Relaxed structures: Mo(110) on TaN-ended Ta2N(−12−11) (ε-Fe2N structure)

The metal film is strained to fit the substrate, and the learned potential PET-MAD placed it. DFT then relaxed the substrate's upper half and the film's two nearest planes, with the rest of the film rigid.

The substrate's slab alone (24 N and 48 Ta atoms), relaxed in r2SCAN+rVV10:
72
Lattice="7.2167 0 0 -2.8489 14.1494 0 0 0 28.3148" pbc="T T F"
N 6.69 0.43 5.5
N 5.266 7.505 5.5
N -0.261 4.167 6.297
Ta -0.525 6.339 6.347
N 1.656 6.509 6.298
N -1.685 11.241 6.297
Ta -1.95 13.413 6.347
N 0.232 13.583 6.298
Ta 2.795 1.505 6.499
Ta 4.869 4.039 6.504
Ta 1.37 8.58 6.499
Ta 3.445 11.113 6.504
Ta -0.062 2.023 6.606
Ta 3.796 6.739 6.606
Ta -1.487 9.098 6.606
Ta 2.372 13.814 6.606
Ta 1.805 4.431 6.736
Ta 0.38 11.505 6.736
N 3.317 3.191 7.623
N 1.892 10.266 7.623
Ta 4.836 1.95 8.574
Ta -0.414 4.303 8.619
Ta 1.492 6.631 8.619
Ta 3.411 9.024 8.574
Ta -1.838 11.378 8.619
Ta 0.067 13.706 8.619
N -0.253 2.177 8.788
N 3.608 6.893 8.788
N -1.678 9.251 8.788
N 2.184 13.968 8.788
Ta 7.17 0.038 8.975
Ta 1.884 2.397 8.974
Ta 3.814 4.754 8.974
Ta 5.746 7.113 8.975
Ta 0.46 9.472 8.974
Ta 2.39 11.829 8.974
N 0.001 5.907 9.959
N -1.424 12.982 9.959
Ta -0.457 2.344 10.932
Ta 1.467 4.707 10.914
Ta 3.403 7.059 10.931
Ta -1.881 9.418 10.932
Ta 0.042 11.781 10.914
Ta 1.978 14.133 10.931
N 1.685 2.59 11.16
N 3.584 4.91 11.16
N 0.261 9.665 11.16
N 2.16 11.985 11.16
Ta 1.853 0.436 11.288
Ta 3.825 2.776 11.315
Ta 5.729 5.171 11.288
Ta 0.428 7.511 11.288
Ta 2.401 9.85 11.315
Ta 4.305 12.246 11.288
N 5.332 1.541 12.314
N 3.908 8.616 12.314
Ta 6.848 0.3 13.18
Ta 1.475 2.693 13.248
Ta 3.443 5.096 13.248
Ta 5.424 7.375 13.18
Ta 0.051 9.767 13.248
Ta 2.018 12.17 13.248
Ta 3.791 0.716 13.467
Ta 5.837 3.216 13.465
Ta 0.529 5.474 13.455
Ta 2.366 7.79 13.467
Ta 4.413 10.291 13.465
Ta -0.896 12.549 13.455
N 1.712 0.566 13.633
N 5.575 5.284 13.633
N 0.287 7.64 13.633
N 4.15 12.359 13.633

The strained film alone (64 Mo atoms), relaxed in r2SCAN+rVV10:
64
Lattice="7.2167 0 0 -2.8489 14.1494 0 0 0 28.3148" pbc="T T F"
Mo 6.106 0.584 15.705
Mo 3.673 1.468 15.705
Mo 1.24 2.352 15.705
Mo 6.023 3.237 15.705
Mo 3.59 4.121 15.705
Mo 1.157 5.005 15.705
Mo 5.94 5.89 15.705
Mo 3.507 6.774 15.705
Mo 1.074 7.658 15.705
Mo -1.36 8.543 15.705
Mo 3.424 9.427 15.705
Mo 0.991 10.311 15.705
Mo -1.443 11.196 15.705
Mo 3.341 12.08 15.705
Mo 0.907 12.964 15.705
Mo -1.526 13.849 15.705
Mo 2.506 0.589 17.948
Mo 0.072 1.473 17.948
Mo 4.856 2.358 17.948
Mo 2.423 3.242 17.948
Mo -0.011 4.126 17.948
Mo 4.773 5.011 17.948
Mo 2.339 5.895 17.948
Mo -0.094 6.78 17.948
Mo 4.69 7.664 17.948
Mo 2.256 8.548 17.948
Mo -0.177 9.432 17.948
Mo 4.606 10.317 17.948
Mo 2.173 11.201 17.948
Mo -0.26 12.085 17.948
Mo 4.523 12.97 17.948
Mo 2.09 13.854 17.948
Mo 6.111 0.587 20.263
Mo 3.678 1.471 20.263
Mo 1.245 2.355 20.263
Mo 6.028 3.24 20.263
Mo 3.595 4.124 20.263
Mo 1.161 5.008 20.263
Mo 5.945 5.893 20.263
Mo 3.512 6.777 20.263
Mo 1.078 7.661 20.263
Mo -1.355 8.546 20.263
Mo 3.429 9.43 20.263
Mo 0.995 10.314 20.263
Mo -1.438 11.199 20.263
Mo 3.345 12.083 20.263
Mo 0.912 12.967 20.263
Mo -1.521 13.852 20.263
Mo 2.503 0.587 22.486
Mo 0.07 1.471 22.486
Mo 4.853 2.355 22.486
Mo 2.42 3.24 22.486
Mo -0.014 4.124 22.486
Mo 4.77 5.008 22.486
Mo 2.337 5.893 22.486
Mo -0.097 6.777 22.486
Mo 4.687 7.661 22.486
Mo 2.253 8.546 22.486
Mo -0.18 9.43 22.486
Mo 4.604 10.314 22.486
Mo 2.17 11.199 22.486
Mo -0.263 12.083 22.486
Mo 4.52 12.967 22.486
Mo 2.087 13.852 22.486
